Relaxed crystal structures

RbNiBr3 (P63/mmc), relaxed in r2SCAN+rVV10:
{"group": "P6_3/mmc", "cell": {"a": 7.246, "c": 12.008}, "sites": [["Rb", "2a", 0, 0, 0], ["Rb", "2c", "1/3", "2/3", 0.25], ["Ni", "4f", "1/3", "2/3", 0.6225], ["Br", "6g", 0.5, 0, 0], ["Br", "6h", 0.827, 0.654, 0.25]]}

CsNiI3 (P63/mmc), relaxed in r2SCAN+rVV10:
{"group": "P6_3/mmc", "cell": {"a": 7.934, "c": 13.068}, "sites": [["Cs", "2a", 0, 0, 0], ["Cs", "2c", "1/3", "2/3", 0.25], ["Ni", "4f", "1/3", "2/3", 0.6239], ["I", "6g", 0.5, 0, 0], ["I", "6h", 0.8249, 0.6498, 0.25]]}

RbNiI3 (P63/mmc), relaxed in r2SCAN+rVV10:
{"group": "P6_3/mmc", "cell": {"a": 7.837, "c": 12.99}, "sites": [["Rb", "2a", 0, 0, 0], ["Rb", "2c", "1/3", "2/3", 0.25], ["Ni", "4f", "1/3", "2/3", 0.6245], ["I", "6g", 0.5, 0, 0], ["I", "6h", 0.8273, 0.6546, 0.25]]}

TlNiCl3 (P63/mmc), relaxed in r2SCAN+rVV10:
{"group": "P6_3/mmc", "cell": {"a": 6.781, "c": 5.774}, "sites": [["Tl", "2c", "1/3", "2/3", 0.25], ["Ni", "2a", 0, 0, 0], ["Cl", "6h", 0.8382, 0.6764, 0.25]]}

TlNiBr3 (P63/mmc), relaxed in r2SCAN+rVV10:
{"group": "P6_3/mmc", "cell": {"a": 7.145, "c": 11.888}, "sites": [["Tl", "2a", 0, 0, 0], ["Tl", "2c", "1/3", "2/3", 0.25], ["Ni", "4f", "1/3", "2/3", 0.6234], ["Br", "6g", 0.5, 0, 0], ["Br", "6h", 0.8297, 0.6594, 0.25]]}

Cs2Ni2I3Br3 (P63/mmc), relaxed in r2SCAN+rVV10:
{"group": "P6_3/mmc", "cell": {"a": 7.763, "c": 12.637}, "sites": [["Cs", "2a", 0, 0, 0], ["Cs", "2c", "1/3", "2/3", 0.25], ["Ni", "4f", "1/3", "2/3", 0.6287], ["I", "6g", 0.5, 0, 0], ["Br", "6h", 0.8175, 0.635, 0.25]]}

Rb2Ni2Br3Cl3 (P63/mmc), relaxed in r2SCAN+rVV10:
{"group": "P6_3/mmc", "cell": {"a": 7.119, "c": 11.726}, "sites": [["Rb", "2a", 0, 0, 0], ["Rb", "2c", "1/3", "2/3", 0.25], ["Ni", "4f", "1/3", "2/3", 0.6265], ["Br", "6g", 0.5, 0, 0], ["Cl", "6h", 0.8208, 0.6416, 0.25]]}

CsRbNi2I6 (P63/mmc), relaxed in r2SCAN+rVV10:
{"group": "P6_3/mmc", "cell": {"a": 7.891, "c": 13.016}, "sites": [["Cs", "2a", 0, 0, 0], ["Rb", "2c", "1/3", "2/3", 0.25], ["Ni", "4f", "1/3", "2/3", 0.624], ["I", "6g", 0.5, 0, 0], ["I", "6h", 0.8257, 0.6514, 0.25]]}

K2Ni2Br3Cl3 (P63/mmc), relaxed in r2SCAN+rVV10:
{"group": "P6_3/mmc", "cell": {"a": 7.033, "c": 11.669}, "sites": [["K", "2a", 0, 0, 0], ["K", "2c", "1/3", "2/3", 0.25], ["Ni", "4f", "1/3", "2/3", 0.6273], ["Br", "6g", 0.5, 0, 0], ["Cl", "6h", 0.8233, 0.6466, 0.25]]}
